Relaxed surfaces of Na2SiZnSSe3 (P-4m2)

Miller indices refer to the conventional cell with roughly a = 10.5 Å, c = 6.2 Å. A slab's termination, or an adsorbate's site, needn't be the most stable one. Unless it was free, the lattice is the bulk crystal's, which may come from another functional.

A (100) slab (8 Na, 4 S, 12 Se, 4 Si and 4 Zn atoms), relaxed in r2SCAN+rVV10 with the first 8 atoms held:
32
Lattice="6.2459 0 0 0 10.4894 0 0 0 25.2324" pbc="T T F"
S 1.379 0 11.611
Se 4.568 5.245 11.741
Na 0 2.544 12.498
Na 0 7.946 12.498
Na 3.123 2.621 12.575
Na 3.123 7.869 12.575
Se 4.515 0 13.395
Se 1.419 5.245 13.404
Na 6.17 2.608 7.945
Na 6.17 7.882 7.945
Se 4.713 5.245 8.103
S 1.191 0 8.284
Zn 3.021 0 9.902
Se 1.813 3.46 9.923
Si 3.24 5.245 9.869
Se 1.813 7.029 9.923
Si 6.171 0 10.026
Zn 0.102 5.245 10.041
S 4.78 1.636 10.058
S 4.78 8.853 10.058
Si 3.032 0 15.132
Se 1.592 1.764 15.093
Zn 3.175 5.245 15.117
Se 1.592 8.726 15.093
Se 4.885 3.47 15.208
Se 4.885 7.02 15.208
Zn 6.117 0 15.284
Si 0.076 5.245 15.267
Se 4.333 0 17.038
Se 1.53 5.245 17.056
Na 3.079 2.7 17.296
Na 3.079 7.789 17.296

A (110) slab (16 Na, 8 S, 24 Se, 8 Si and 8 Zn atoms), relaxed in r2SCAN+rVV10 with the first 24 atoms held:
64
Lattice="6.2459 0 0 0 14.8342 0 0 0 28.4898" pbc="T T F"
Na 0 7.417 12.277
Na 3.123 0 12.39
Zn 0.026 3.709 12.388
Si 3.145 3.709 12.388
Na 3.123 7.417 12.386
Si 3.1 11.126 12.388
Zn 6.22 11.126 12.388
Na 0 0 12.499
Se 1.73 2.434 13.663
Se 4.568 4.972 13.652
Se 1.678 9.862 13.652
Se 4.515 12.401 13.663
Se 1.419 6.148 14.827
Se 4.827 8.686 14.827
S 4.867 1.172 14.925
S 1.379 13.662 14.925
Si 0 0 16.096
Zn 3.123 0 16.096
Na 0 3.597 16.096
Na 3.123 3.706 16.096
Si 0 7.417 16.096
Zn 3.123 7.417 16.096
Na 3.123 11.128 16.096
Na 0 11.237 16.096
Se 4.858 1.369 7.273
Se 1.388 13.465 7.273
S 1.374 6.162 7.511
S 4.872 8.672 7.511
Zn 3.123 0 8.388
Si 0 0 8.47
Zn 3.123 7.417 8.534
Si 0 7.417 8.577
Na 3.159 3.732 8.805
Na 3.087 11.102 8.805
Na 0.023 3.814 8.874
Na 6.223 11.02 8.874
Se 1.445 1.269 9.748
S 4.853 6.211 9.736
S 1.393 8.624 9.736
Se 4.801 13.565 9.748
Se 4.569 2.419 11.143
Se 1.731 5 11.136
Se 4.515 9.834 11.136
Se 1.677 12.415 11.143
S 1.382 1.187 17.246
S 4.864 13.647 17.246
Se 4.827 6.126 17.345
Se 1.419 8.709 17.345
Se 4.552 2.436 18.647
Se 1.694 12.398 18.647
Se 1.665 4.938 18.687
Se 4.581 9.896 18.687
Na 0 0 19.544
Na 3.123 0 19.517
Na 3.123 7.417 19.587
Na 0 7.417 19.684
Si 3.109 3.671 19.961
Zn 6.233 3.672 20.043
Zn 0.013 11.163 20.043
Si 3.137 11.163 19.961
Se 1.72 2.289 21.138
Se 4.526 12.545 21.138
Se 4.498 5.012 21.185
Se 1.748 9.822 21.185

A (111) slab (24 Na, 12 S, 36 Se, 12 Si and 12 Zn atoms), relaxed in r2SCAN+rVV10 with the first 37 atoms held:
96
Lattice="12.2081 0 0 3.1955 11.7825 0 0 0 29.0756" pbc="T T F"
S 9.731 5.968 12.11
Se 2.127 0.029 12.204
Se 8.211 0.021 12.22
Se 3.745 5.929 12.188
Na 11.198 8.566 12.618
Na 9.667 2.728 12.69
Zn 7.415 5.672 12.69
Zn 13.532 5.682 12.67
Na 5.163 8.616 12.69
Zn 8.999 11.553 12.71
Zn 15.117 11.563 12.69
Na 3.631 2.778 12.762
Se 12.66 3.424 13.16
Se 8.127 9.281 13.192
Se 14.245 9.298 13.176
S 6.522 3.514 13.27
Se 4.932 0.708 14.835
Se 11.049 0.712 14.811
S 6.522 6.464 14.779
Se 12.66 6.606 14.788
Na 1.968 1.505 15.08
Na 8.003 1.592 15.079
Si 5.817 4.45 15.079
Si 11.933 4.458 15.062
Na 3.631 7.307 15.079
Na 9.667 7.394 15.077
Si 7.403 10.332 15.096
Si 13.519 10.341 15.079
Se 9.66 4.325 15.323
Se 11.251 10.204 15.347
S 3.688 4.296 15.378
Se 5.14 10.192 15.37
S 6.536 3.524 16.888
Se 12.758 3.484 16.965
Se 8.211 9.359 16.998
Se 14.335 9.367 16.982
Na 8.003 6.121 17.396
Se 4.953 2.497 6.792
Se 6.818 8.76 6.887
Se 11.157 2.758 6.956
Na 1.986 3.387 6.973
Na 7.61 3.698 7.205
Na 8.549 11.446 7.203
Na 11.845 0.034 7.305
Zn 8.658 7.91 7.946
Se 3.76 5.825 8.354
Zn 5.294 7.724 8.418
Se 11.481 11.609 8.384
Se 5.389 11.703 8.447
S 9.314 5.808 8.497
Zn 9.818 1.841 8.6
Zn 3.818 1.845 8.683
Na 11.624 4.41 9.418
S 9.552 8.808 9.947
Se 3.771 8.996 9.929
Se 8.179 3.044 10.031
Se 2.174 3.133 10.043
Si 7.491 0.896 10.239
Na 5.441 4.272 10.199
Si 2.96 6.874 10.23
Si 1.391 1.008 10.27
Na 6.945 9.9 10.264
Na 13.096 9.889 10.263
Si 8.9 6.812 10.357
Se 5.224 0.801 10.527
Se 11.32 0.879 10.527
Se 12.898 6.831 10.507
S 6.769 6.796 10.691
Zn 4.196 3.243 17.444
Zn 10.375 3.3 17.449
Zn 5.842 9.152 17.499
Zn 11.967 9.243 17.499
Na 0.525 0.339 17.561
Na 6.192 0.338 17.639
Na 2.02 6.007 17.608
S 3.427 1.068 17.907
Se 4.962 6.841 17.966
Se 11.112 6.949 17.991
Se 9.432 1.073 18.069
S 3.263 4.016 19.473
Se 9.594 4.371 19.55
Si 3.967 8.111 19.476
Si 10.054 8.223 19.473
Se 11.02 10.204 19.616
Se 4.993 10.048 19.68
Si 2.713 1.898 19.811
Si 8.866 2.318 19.831
S 0.615 1.674 19.991
Na 12.613 4.357 20.012
Na 14.328 10.981 20.233
Se 14.297 7.73 20.417
Se 8.245 7.706 20.466
Na 7.851 10.608 20.563
Na 5.396 3.319 21.107
S 3.794 1.19 21.436
Se 7.744 1.622 21.49

A (111) slab (40 Na, 20 S, 60 Se, 20 Si and 20 Zn atoms), relaxed in r2SCAN+rVV10 with the first 37 atoms held:
160
Lattice="12.2081 0 0 3.1955 11.7825 0 0 0 38.6307" pbc="T T F"
S 6.536 3.524 16.888
Se 12.758 3.484 16.965
Se 8.211 9.359 16.998
Se 14.335 9.367 16.982
Zn 10.337 3.238 17.448
Na 8.003 6.121 17.396
Na 0.436 0.333 17.539
Na 6.471 0.284 17.468
Zn 4.219 3.227 17.468
Na 1.968 6.171 17.468
Zn 5.804 9.108 17.488
Zn 11.921 9.119 17.468
Se 9.465 0.98 17.937
S 3.327 1.069 18.047
Se 4.932 6.836 17.97
Se 11.049 6.854 17.953
S 3.327 4.02 19.557
Se 9.465 4.162 19.565
Se 4.932 10.047 19.612
Se 11.049 10.05 19.589
Si 8.737 2.014 19.839
Si 2.622 2.005 19.856
Na 6.471 4.95 19.855
Na 12.644 4.863 19.856
Si 4.208 7.888 19.874
Si 10.323 7.897 19.856
Na 14.176 10.843 19.858
Na 8.003 10.93 19.856
Se 6.464 1.88 20.1
Se 14.153 7.748 20.148
Se 8.055 7.759 20.124
S 12.701 1.852 20.156
Se 9.562 1.04 21.743
S 3.34 1.08 21.666
Se 5.016 6.915 21.776
Se 11.14 6.923 21.759
Na 4.807 3.677 22.174
Na 7.949 2.438 6.821
Se 6.722 8.769 6.761
Se 5.044 2.449 6.874
Se 11.055 2.471 6.89
Na 1.862 2.601 6.877
Na 8.431 11.327 7.416
Na 14.849 11.452 7.639
Zn 8.437 7.791 7.928
Se 3.567 5.938 8.172
Zn 5.023 7.874 8.154
Se 11.501 11.492 8.333
Se 5.374 11.746 8.393
S 9.02 5.667 8.48
Zn 9.961 1.811 8.831
Zn 3.943 1.939 8.848
Na 6.07 4.616 8.827
Na 11.674 4.677 8.784
Se 2.102 3.167 9.938
S 9.42 8.674 9.881
Se 3.687 9.043 9.855
Se 8.12 2.888 10.017
Si 2.869 6.899 10.131
Si 7.473 0.73 10.202
Si 1.388 1.03 10.235
Na 6.843 9.808 10.272
Na 13.074 9.86 10.346
Si 8.732 6.705 10.362
Se 12.796 6.854 10.402
Se 5.212 0.6 10.519
Se 11.341 0.807 10.606
S 6.625 6.706 10.742
S 9.587 5.874 12.114
Se 3.636 5.965 12.078
Se 11.41 11.585 12.145
Se 2.174 0.073 12.16
Na 9.865 2.989 12.442
Na 3.81 2.996 12.461
Na 11.123 8.461 12.499
Zn 13.45 5.716 12.562
Na 5.161 8.546 12.658
Zn 7.295 5.599 12.757
Zn 9.066 11.434 12.792
Zn 15.268 11.501 12.835
Se 12.696 3.439 13.143
Se 8.094 9.22 13.211
Se 14.292 9.28 13.185
S 6.503 3.449 13.312
Se 12.628 6.615 14.735
Se 4.965 0.685 14.807
Se 11.045 0.713 14.803
S 6.448 6.443 14.804
Na 2.096 1.643 15.037
Na 8.083 1.64 15.016
Si 11.947 4.452 15.041
Na 3.586 7.266 15.04
Si 5.783 4.415 15.091
Na 9.691 7.4 15.108
Si 7.398 10.322 15.1
Si 13.522 10.335 15.076
Se 9.671 4.319 15.316
Se 11.258 10.195 15.334
S 3.657 4.272 15.377
Se 5.141 10.212 15.367
Zn 1.021 0.779 22.238
Zn 7.137 0.818 22.235
Zn 2.615 6.644 22.245
Na 10.988 3.697 22.254
Zn 8.728 6.704 22.26
Na 6.439 9.646 22.272
Na 12.642 9.66 22.293
Se 1.75 4.367 22.726
Se 9.451 10.35 22.703
Se 7.855 4.443 22.779
S 3.348 10.393 22.802
S 12.338 1.561 24.328
Se 6.252 1.765 24.348
Se 13.966 7.569 24.356
Se 7.871 7.662 24.385
Na 3.129 2.405 24.645
Na 9.38 2.378 24.623
Si 13.242 5.415 24.626
Si 14.844 11.326 24.608
Si 8.732 11.392 24.604
Si 7.144 5.521 24.668
Na 11.052 8.437 24.677
Na 4.744 8.467 24.676
Se 10.978 5.28 24.925
Se 6.46 11.239 24.911
S 12.71 11.194 24.861
Se 4.879 5.391 24.976
S 3.335 10.396 26.42
Se 1.838 4.394 26.523
Se 9.581 10.419 26.489
Se 7.962 4.597 26.613
Zn 13.192 10.141 26.948
Zn 11.68 4.245 27.039
Zn 7.208 10.2 27.015
Zn 5.59 4.395 27.101
Na 9.544 7.252 27.08
Na 7.785 1.18 27.212
Na 2.961 7.149 27.187
Na 1.405 1.045 27.34
S 12.431 7.963 27.407
Se 10.728 1.951 27.485
Se 4.757 2.085 27.567
Se 6.231 7.99 27.657
Si 9.79 3.226 29.032
Si 3.66 3.334 29.029
S 12.298 10.898 29
Se 10.855 5.138 29.234
Se 4.587 5.327 29.226
Se 6.477 11.264 29.15
Si 11.739 8.779 29.323
Si 5.713 9.221 29.435
S 9.643 8.56 29.52
Na 9.47 11.241 29.597
Na 7.958 6.091 29.731
Se 1.851 2.775 30.015
Se 7.926 2.85 30.003
Na 13.69 5.659 30.193
Na 14.429 10.175 30.647
S 12.83 8.057 30.938
Se 4.612 8.547 31.116

A (311) slab (32 Na, 16 S, 48 Se, 16 Si and 16 Zn atoms), relaxed in r2SCAN+rVV10 with the first 52 atoms held:
128
Lattice="12.2081 0 0 2.6216 19.2152 0 0 0 26.461" pbc="T T F"
Zn 1.297 1.037 11.729
Zn 7.415 1.019 11.717
Na 1.968 5.822 11.718
Zn 2.635 10.607 11.704
Zn 8.726 10.626 11.717
Na 3.276 15.43 11.715
Na 9.448 15.507 11.673
Na 8.003 5.746 11.76
Se 11.084 1.491 12.025
Se 6.312 11.083 12.014
Se 12.436 11.068 12.005
S 5.099 1.564 12.072
Se 6.402 14.876 12.343
Se 12.519 14.861 12.324
S 10.929 18.073 12.287
S 5.112 5.164 12.439
Se 11.182 5.283 12.362
Se 3.507 8.396 12.416
Se 9.597 8.42 12.421
Se 4.791 18.05 12.427
Se 1.975 3.037 13.032
S 7.946 2.985 12.998
Se 3.299 12.6 13.003
Se 9.396 12.622 13.017
Na 13.82 17.687 13.094
Si 5.817 3.267 13.181
Si 11.91 3.283 13.192
Na 6.471 8.069 13.182
Si 7.128 12.874 13.181
Si 13.243 12.858 13.171
Na 7.785 17.68 13.18
Na 12.644 8.061 13.269
Na 9.667 0.711 14.644
Na 3.631 0.788 14.602
Zn 4.219 5.515 14.646
Na 10.98 10.319 14.648
Zn 5.53 15.123 14.646
Zn 11.648 15.104 14.634
Zn 10.31 5.534 14.658
Na 4.807 10.242 14.69
Se 3.116 15.58 14.944
Se 9.24 15.565 14.934
Se 7.889 5.988 14.954
S 1.903 6.06 15.001
S 5.112 3.355 15.216
Se 6.702 0.142 15.253
Se 0.585 0.157 15.272
Se 7.986 9.779 15.291
Se 12.519 12.893 15.345
Se 11.182 3.331 15.356
S 1.916 9.66 15.369
Se 6.402 12.916 15.351
Na 8.549 15.957 7.625
Na 2.914 3.717 8.527
Se 12.187 3.738 8.504
Se 6.102 3.767 8.479
Na 9.017 3.639 8.706
Se 7.751 13.519 8.763
Na 12.806 10.718 8.944
Na 3.882 13.266 8.918
S 13.409 13.475 8.85
Na 11.401 1.077 9.114
Se 3.142 6.626 9.077
Se 9.225 6.616 9.092
Na 6.704 10.798 9.077
Se 4.415 16.194 9.127
Zn 5.446 5.802 9.242
Zn 11.53 5.803 9.203
S 10.69 16.318 9.232
Na 5.323 1.217 9.303
Zn 12.91 15.531 9.299
Se 2.132 0.784 9.387
Se 3.486 10.38 9.375
Se 9.593 10.383 9.382
S 8.245 0.722 9.496
Zn 6.553 15.201 9.779
Na 10.75 13.096 9.906
Se 6.343 7.95 10.031
Se 12.435 7.952 9.999
Se 7.615 17.572 10.012
S 13.603 17.636 10.035
Si 4.116 8.327 10.196
Si 10.203 8.334 10.201
Si 5.379 17.971 10.203
Si 11.506 18.033 10.226
Na 8.007 3.029 15.885
S 4.734 7.499 15.935
Se 12.29 17.13 15.938
Se 6.177 17.158 15.885
Na 2.041 3.089 16.013
Se 10.94 7.547 15.992
Na 3.327 12.647 16.038
Si 2.604 7.753 16.097
Si 8.661 7.772 16.138
Si 10.015 17.341 16.121
Si 3.918 17.373 16.12
Na 9.258 13.08 16.48
Na 6.333 5.344 17.318
Na 12.589 5.398 17.393
Na 13.864 14.894 17.455
Zn 6.053 0.433 17.61
Zn 12.146 0.425 17.62
Zn 13.407 9.948 17.566
Zn 7.301 10.033 17.625
Se 4.847 10.531 17.845
Se 3.609 0.94 17.889
Se 9.699 1.033 17.932
S 11.072 10.573 17.89
S 1.904 7.788 18.16
Se 7.922 7.758 18.341
Se 3.26 17.393 18.341
Se 9.4 17.43 18.35
Si 4.593 2.83 18.432
Si 12.089 12.301 18.427
Se 3.632 4.761 18.504
Si 5.854 12.383 18.545
Si 10.783 2.858 18.573
S 11.272 14.129 18.57
Na 6.56 16.523 18.6
Se 9.894 4.806 18.722
S 1.862 11.887 18.748
Se 4.783 14.232 18.684
Se 6.744 2.558 18.766
Na 4.658 7.762 18.768
Na 12.268 17.458 18.841
Se 0.691 2.419 18.912
Na 10.801 7.896 18.876
Se 7.956 11.98 19.018

A (221) slab (32 Na, 16 S, 48 Se, 16 Si and 16 Zn atoms), relaxed in r2SCAN+rVV10 with the first 48 atoms held:
128
Lattice="14.8342 0 0 7.4171 14.5278 0 0 0 28.3458" pbc="T T F"
Se 16.103 3.452 12.212
S 8.589 3.367 12.275
Se 9.862 10.936 12.349
Se 17.268 10.987 12.366
Na 14.834 8.904 12.483
Na 3.82 1.584 12.579
Si 7.417 1.584 12.579
Na 11.015 1.584 12.579
Si 14.834 1.584 12.579
Zn 11.126 8.825 12.565
Zn 18.543 8.87 12.592
Na 7.417 8.791 12.674
Se 9.851 6.709 12.791
Se 17.279 6.76 12.808
Se 8.686 14.244 12.945
S 16.006 14.328 12.882
Se 12.401 13.381 13.788
Se 19.806 13.42 13.824
Se 13.565 6.382 13.951
S 6.245 6.367 14.056
Na 3.711 4.269 14.173
Zn 7.417 4.269 14.173
Na 11.123 4.269 14.173
Zn 14.834 4.269 14.173
Na 7.417 11.532 14.175
Si 11.126 11.514 14.161
Na 14.834 11.534 14.171
Si 18.543 11.552 14.184
S 6.245 2.171 14.29
Se 13.565 2.156 14.394
Se 12.389 9.645 14.522
Se 4.983 9.685 14.558
Se 16.103 8.822 15.4
Se 2.445 1.779 15.537
S 8.589 8.738 15.464
Se 9.851 1.829 15.555
Na 14.834 14.275 15.672
Na 3.82 6.954 15.767
Si 7.417 6.954 15.767
Na 11.015 6.954 15.767
Si 14.834 6.954 15.767
Zn 11.126 14.196 15.754
Zn 18.543 14.241 15.781
Na 7.417 14.162 15.863
Se 9.851 12.079 15.98
Se 17.279 12.13 15.997
Se 16.103 5.086 16.134
S 8.589 5.171 16.071
Se 12.721 2.79 7.402
Se 6.134 10.02 7.48
Na 0.232 0.191 7.704
Se 6.517 5.661 7.746
Na 4.149 7.054 7.654
S 13.385 10.613 7.779
Se 19.767 13.498 7.78
Zn 7.105 7.845 8.1
Si 11.726 0.973 8.185
Zn 13.769 8.691 8.848
Se 8.796 12.444 8.96
Se 2.57 1.329 9.121
Se 9.91 5.632 9.063
S 16.063 12.734 9.088
Na 7.333 3.209 9.184
Zn 11.205 3.606 9.234
Se 17.018 5.613 9.192
Na 18.467 10.558 9.26
Si 7.372 10.66 9.288
Se 9.965 1.468 9.437
Na 15.012 3.025 9.43
Na 11.054 10.448 9.435
Si 14.76 11.114 9.388
Zn 3.283 3.415 9.67
S 15.829 9.227 9.685
Se 8.629 8.811 9.766
Se 4.861 8.024 10.551
Na 7.316 6.033 10.692
Se 12.516 7.84 10.7
Na 11.204 13.576 10.706
Se 13.572 0.889 10.789
S 6.233 1.091 10.862
Si 11.05 6.013 10.941
Si 3.598 6.177 10.939
Zn 7.549 13.345 10.928
Na 18.508 13.335 10.869
Zn 14.878 13.581 10.938
Se 6.114 11.335 11.087
S 13.566 11.601 11.104
Se 12.378 4.21 11.34
Se 4.874 4.307 11.284
Na 14.852 5.939 11.256
S 6.185 11.498 17.046
Se 12.349 4.237 17.093
Na 7.355 2.415 17.218
Na 14.818 2.412 17.234
Se 4.919 4.157 17.23
Zn 7.462 9.565 17.337
Se 13.578 11.657 17.277
Si 10.996 2.415 17.446
Zn 14.98 9.559 17.413
Si 3.592 2.274 17.474
S 6.26 7.454 17.5
Se 13.562 7.569 17.585
Na 10.951 9.751 17.572
Se 4.904 0.443 17.803
Se 12.35 0.619 17.808
Si 15.273 12.228 18.581
Na 18.601 12.528 18.579
Na 7.604 5.357 18.731
Zn 3.252 4.999 18.819
S 8.11 13.9 18.776
Na 15.024 5.388 18.903
Se 9.979 7.138 18.948
Si 7.173 11.993 18.904
Na 10.542 12.789 18.934
Se 15.981 14.212 18.898
Zn 11.133 4.937 19.098
Se 2.207 2.822 19.218
Se 9.681 2.987 19.237
Na 19.474 9.293 19.227
S 8.627 10.418 19.165
Se 16.338 10.429 19.326
Se 17.444 7.077 19.502
Si 11.73 7.546 20.237
S 20.517 11.838 20.406
Na 20.942 14.495 20.477
Na 15.019 8.181 20.639
Se 12.407 9.526 20.647
Se 12.665 5.685 20.977

A (112) slab (32 Na, 16 S, 48 Se, 16 Si and 16 Zn atoms), relaxed in r2SCAN+rVV10 with the first 52 atoms held:
128
Lattice="14.8342 0 0 0 16.0955 0 0 0 28.0153" pbc="T T F"
Se 1.269 9.963 11.753
S 8.589 10.068 11.753
Se 4.983 8.769 11.918
Se 12.389 8.779 11.971
Se 9.862 0.822 12.186
Se 2.434 0.852 12.23
Zn 0 3.636 12.569
Na 3.706 3.636 12.569
Zn 7.417 3.636 12.569
Na 11.128 3.636 12.569
Si 0 11.683 12.569
Na 3.82 11.683 12.569
Si 7.417 11.683 12.569
Na 11.015 11.683 12.569
Se 2.434 6.419 12.908
Se 9.862 6.45 12.951
Se 4.983 14.598 13.219
Se 12.389 14.588 13.166
S 8.589 13.298 13.384
Se 1.269 13.404 13.384
Se 6.148 5.467 13.646
S 13.662 5.392 13.722
Na 0 0.22 14.007
Si 3.709 0.226 14.028
Na 7.417 0.216 14.009
Si 11.126 0.209 13.987
Zn 3.709 8.255 13.984
Zn 11.126 8.276 14.032
Na 7.417 8.368 13.965
Na 0 8.163 14.051
S 6.245 11.138 14.294
Se 13.565 11.064 14.369
Se 8.686 3.127 14.632
S 1.172 3.233 14.631
Se 4.972 1.943 14.849
Se 12.401 1.933 14.796
Se 2.445 10.081 15.064
Se 9.851 10.112 15.108
Si 0 4.847 15.447
Na 3.597 4.847 15.447
Si 7.417 4.847 15.447
Na 11.237 4.847 15.447
Zn 0 12.895 15.447
Na 3.711 12.895 15.447
Zn 7.417 12.895 15.447
Na 11.123 12.895 15.447
Se 2.445 15.709 15.83
Se 9.851 15.679 15.786
Se 4.972 7.752 16.045
Se 12.401 7.762 16.097
S 1.172 6.462 16.263
Se 8.686 6.568 16.262
Se 12.4 12.644 6.933
Na 0.475 14.736 7.921
S 13.826 3.404 8.061
Se 13.79 8.928 8.091
Na 0.678 5.569 8.234
Se 8.563 0.801 8.548
Si 11.637 13.861 8.498
Zn 12.2 7.361 8.686
Na 11.304 10.562 8.779
S 1.281 1 9.078
Se 12.547 15.767 9.119
Na 11.453 2.536 9.189
Se 2.359 7.745 9.308
Se 9.875 7.897 9.32
Na 2.545 10.697 9.306
Na 3.458 2.537 9.646
Se 2.552 13.516 9.649
Si 0.034 2.586 9.669
Se 9.994 13.261 9.866
Si 7.864 2.154 10.025
Se 12.392 5.496 10.207
Zn 14.115 9.889 10.246
Se 4.951 5.253 10.29
Se 8.832 4.079 10.504
S 1.276 4.118 10.646
Zn 6.56 10.07 10.712
Se 13.545 12.229 10.769
Na 7.612 14.873 10.792
Na 7.388 6.6 10.931
Si 3.648 6.934 10.929
S 6.162 12.288 10.912
Na 0.17 15.198 10.955
Si 11.06 7.105 11.126
Zn 11.175 15.155 11.11
Na 0.086 6.733 11.166
Se 6.161 1.742 11.383
S 13.606 2.032 11.392
Zn 3.321 14.795 11.383
Zn 10.738 1.736 16.633
S 6.189 14.499 16.623
Se 13.578 14.789 16.632
Na 7.503 9.798 16.85
Zn 3.758 1.376 16.905
Si 3.643 9.426 16.889
Na 7.587 1.333 17.06
S 13.579 4.243 17.104
Si 11.065 9.596 17.086
Na 14.805 9.931 17.084
Na 0.195 1.658 17.223
Se 6.128 4.301 17.246
Zn 13.977 6.461 17.304
S 8.693 12.413 17.369
Se 1.415 12.452 17.512
Se 12.368 11.277 17.726
Zn 6.697 6.642 17.769
Se 4.975 11.034 17.809
Si 0.446 14.377 17.99
Se 2.577 3.27 18.15
Si 7.452 13.945 18.346
Se 9.97 3.015 18.366
Na 10.876 13.994 18.37
Na 9.962 5.834 18.709
Se 2.458 8.634 18.695
Se 9.776 8.785 18.708
Na 4.036 13.995 18.826
Se 5.13 0.763 18.897
S 8.699 15.531 18.938
Na 3.887 5.969 19.236
Zn 4.783 9.17 19.33
Si 4.22 2.67 19.517
Se 1.145 15.73 19.467
Na 8.095 10.962 19.782
Se 6.373 7.603 19.924
S 6.409 13.127 19.955
Na 7.892 1.795 20.094
Se 4.983 3.887 21.082

A (311) slab (32 Na, 16 S, 48 Se, 16 Si and 16 Zn atoms), relaxed in r2SCAN+rVV10 with the first 64 atoms held:
128
Lattice="12.2081 0 0 2.6216 19.2152 0 0 0 25.205" pbc="T T F"
Na 3.631 6.514 10.34
Zn 2.909 1.633 10.383
Zn 9.026 1.615 10.371
Na 9.667 6.437 10.382
Zn 4.219 11.241 10.383
Zn 10.31 11.26 10.396
Na 4.807 15.968 10.427
Na 10.98 16.045 10.385
Se 0.494 2.091 10.681
Se 6.618 2.075 10.671
Se 7.889 11.714 10.691
S 1.903 11.786 10.739
Se 6.702 5.868 10.991
Se 12.793 5.883 11.01
S 5.112 9.081 10.954
Se 7.986 15.505 11.028
Se 11.182 9.057 11.094
S 14.124 15.386 11.106
Se 6.402 18.642 11.088
Se 12.519 18.619 11.082
Se 3.579 3.63 11.684
Se 9.69 3.608 11.67
S 4.751 13.207 11.664
Se 10.987 13.26 11.699
Si 1.311 3.882 11.848
Si 7.426 3.865 11.838
Na 1.968 8.687 11.847
Na 8.003 8.695 11.76
Si 2.622 13.489 11.848
Na 3.276 18.291 11.849
Si 8.714 13.505 11.859
Na 9.448 18.284 11.936
Na 5.163 1.326 13.315
Zn 5.83 6.111 13.301
Zn 11.921 6.13 13.313
Na 6.471 10.934 13.311
Na 12.644 11.01 13.269
Zn 13.232 15.737 13.313
Zn 7.115 15.756 13.325
Na 11.198 1.249 13.357
Se 3.423 6.572 13.601
Se 9.507 6.587 13.611
Se 4.693 16.21 13.621
S 10.916 16.283 13.668
Se 3.507 10.365 13.92
Se 9.597 10.379 13.939
S 1.916 13.577 13.883
S 8.307 0.667 14.036
Se 2.169 0.786 13.958
Se 0.585 3.923 14.018
Se 6.702 3.9 14.012
Se 7.986 13.554 14.023
Se 6.494 8.104 14.599
Se 12.592 8.126 14.613
S 13.763 17.704 14.594
Se 7.792 17.756 14.628
Na 4.807 13.191 14.69
Na 9.667 3.573 14.779
Si 4.231 8.362 14.767
Si 10.323 8.378 14.778
Na 10.98 13.183 14.777
Si 5.519 18.002 14.788
Si 11.634 17.986 14.778
Na 3.631 3.565 14.865
Se 1.738 4.444 7.313
Na 10.478 4.353 7.434
Na 4.652 4.504 7.377
S 7.673 4.561 7.447
Na 8.395 11.239 7.624
Na 2.437 11.288 7.57
Na 0.883 1.774 7.702
Na 6.98 1.886 7.723
Se 10.852 7.315 7.746
Se 6.181 16.839 7.745
Se 12.3 16.775 7.763
Zn 0.945 6.486 7.868
S 4.873 7.389 7.857
Se 3.354 14.003 7.89
Se 9.384 14.008 7.859
Zn 2.419 16.071 7.938
Zn 8.503 16.105 7.905
Zn 7.074 6.576 7.954
Se 3.809 1.438 8.083
Se 9.897 1.389 8.06
Se 11.26 11.062 8.103
S 5.167 10.969 8.209
Na 6.308 13.765 8.413
Se 1.871 8.618 8.721
Na 12.55 13.726 8.69
Se 9.324 18.279 8.737
S 7.839 8.649 8.761
Se 3.219 18.245 8.757
Si 5.736 9.023 8.895
Si 11.846 9.007 8.881
Si 13.176 18.55 8.86
Si 7.074 18.594 8.861
Na 3.125 15.583 15.937
Na 1.881 5.935 16.01
Na 9.387 15.621 16
Na 8.051 5.917 16.072
Zn 7.639 0.977 16.231
Zn 1.512 1.035 16.288
Zn 2.848 10.645 16.254
Zn 8.918 10.648 16.267
S 5.306 1.603 16.543
Se 12.608 11.192 16.527
Se 11.284 1.58 16.617
Se 6.483 11.222 16.609
S 10.95 18.034 16.851
Si 6.314 3.369 16.983
Se 3.519 8.394 17
Se 9.603 8.402 17.01
Se 4.782 17.998 17.008
Si 13.621 13.062 17.134
Si 12.349 3.435 17.191
S 5.456 5.174 17.194
Si 7.566 13.07 17.203
Se 12.663 14.984 17.221
S 8.293 2.968 17.371
Se 11.394 5.354 17.357
Se 6.67 15.012 17.359
Na 13.716 17.985 17.421
Na 6.389 8.389 17.503
Na 12.48 8.383 17.529
Se 3.541 12.712 17.503
Na 7.664 18.125 17.505
Se 2.265 3.051 17.586
Se 9.676 12.626 17.592
